Relaxed structures from a DFT study of the aqueous cleavage of the Ge-H bond of Ge(GeH3)(OH)2-H (a cluster model of germanium) by F⁻; 3 further explicit waters

They can include metastable forms and fragments. Learned potentials proposed many of the starting structures.

The reactants' complex (1 F, 2 Ge, 12 H and 5 O atoms, charge -1, singlet), relaxed in B3LYP-D4 in a continuum of water:
20
pbc="F F F"
O -1.454 0.535 1.188
Ge -1.371 -1.191 0.62
O -1.409 -1.161 -1.189
Ge 0.672 -2.243 1.439
H -2.733 -1.791 1.003
F 1.032 2.157 -1.226
O 1.002 -0.244 -2.132
O 1.087 1.573 1.282
O -1.597 2.422 -0.969
H -0.541 0.905 1.301
H -0.545 -0.85 -1.562
H 1.895 -1.465 0.919
H 0.68 -2.232 2.979
H 0.74 -3.698 0.939
H 1.039 -0.2 -3.098
H 1.038 0.71 -1.821
H 1.129 1.807 0.308
H 1.692 0.823 1.386
H -0.619 2.371 -1.119
H -1.738 1.773 -0.25

The products' complex (1 F, 2 Ge, 12 H and 5 O atoms, charge -1, singlet), relaxed in B3LYP-D4 in a continuum of water:
20
pbc="F F F"
O -1.348 -0.525 0.986
Ge 0.486 -0.395 0.969
O 1.157 0.342 2.499
Ge 1.857 -1.461 -0.738
H -1.823 2.587 1.915
F 0.475 -2.121 1.94
O 0.4 1.309 0.128
O -0.251 1.191 -2.471
O -2.251 -0.627 -1.659
H -1.581 -1.347 1.447
H 1.268 -0.37 3.149
H 3.096 -2.093 -0.074
H 1.037 -2.579 -1.409
H 2.321 -0.463 -1.817
H -0.184 1.92 0.605
H 0.015 1.267 -1.511
H -1.585 3.279 1.704
H 0.495 0.739 -2.893
H -1.59 -0.023 -2.063
H -1.995 -0.63 -0.709

An intermediate (1 F, 2 Ge, 12 H and 5 O atoms, charge -1, singlet), relaxed in B3LYP-D4 in a continuum of water:
20
pbc="F F F"
O -0.798 -0.153 2.039
Ge 0.789 -0.312 0.973
O 0.008 -1.566 -0.123
Ge 0.81 1.992 0.203
H 1.679 -0.938 2.063
F 2.506 -0.485 -0.249
O -2.146 -0.409 -1.446
O -2.863 1.063 0.854
O 2.118 -2.295 -2.048
H -1.023 -0.988 2.477
H 0.632 -1.893 -0.801
H 2.151 2.66 0.573
H -0.333 2.834 0.809
H 0.672 2.012 -1.333
H -1.373 -0.857 -1.028
H -2.484 0.163 -0.723
H -2.108 0.615 1.333
H -2.577 1.984 0.761
H 1.94 -1.864 -2.897
H 2.401 -1.561 -1.438

An intermediate (1 F, 2 Ge, 12 H and 5 O atoms, charge -1, singlet), relaxed in B3LYP-D4 in a continuum of water:
20
pbc="F F F"
O -0.663 0.275 -1.947
Ge 0.938 -0.06 -1.249
O 1.325 1.156 0.013
Ge 1.512 -2.337 -0.595
H -2.292 0.975 -0.293
F 1.998 0.43 -2.622
O 0.666 -0.162 2.448
O -1.777 -0.896 1.299
O -0.777 2.809 0.416
H -0.881 3.519 -0.235
H 0.608 1.842 0.109
H 1.795 -3.134 -1.876
H 0.305 -2.909 0.158
H 2.754 -2.266 0.304
H 1.044 0.326 1.687
H -0.214 -0.442 2.104
H -1.54 -1.642 0.727
H -1.997 -0.151 0.658
H -1.447 2.105 0.136
H -1.356 0.56 -1.243
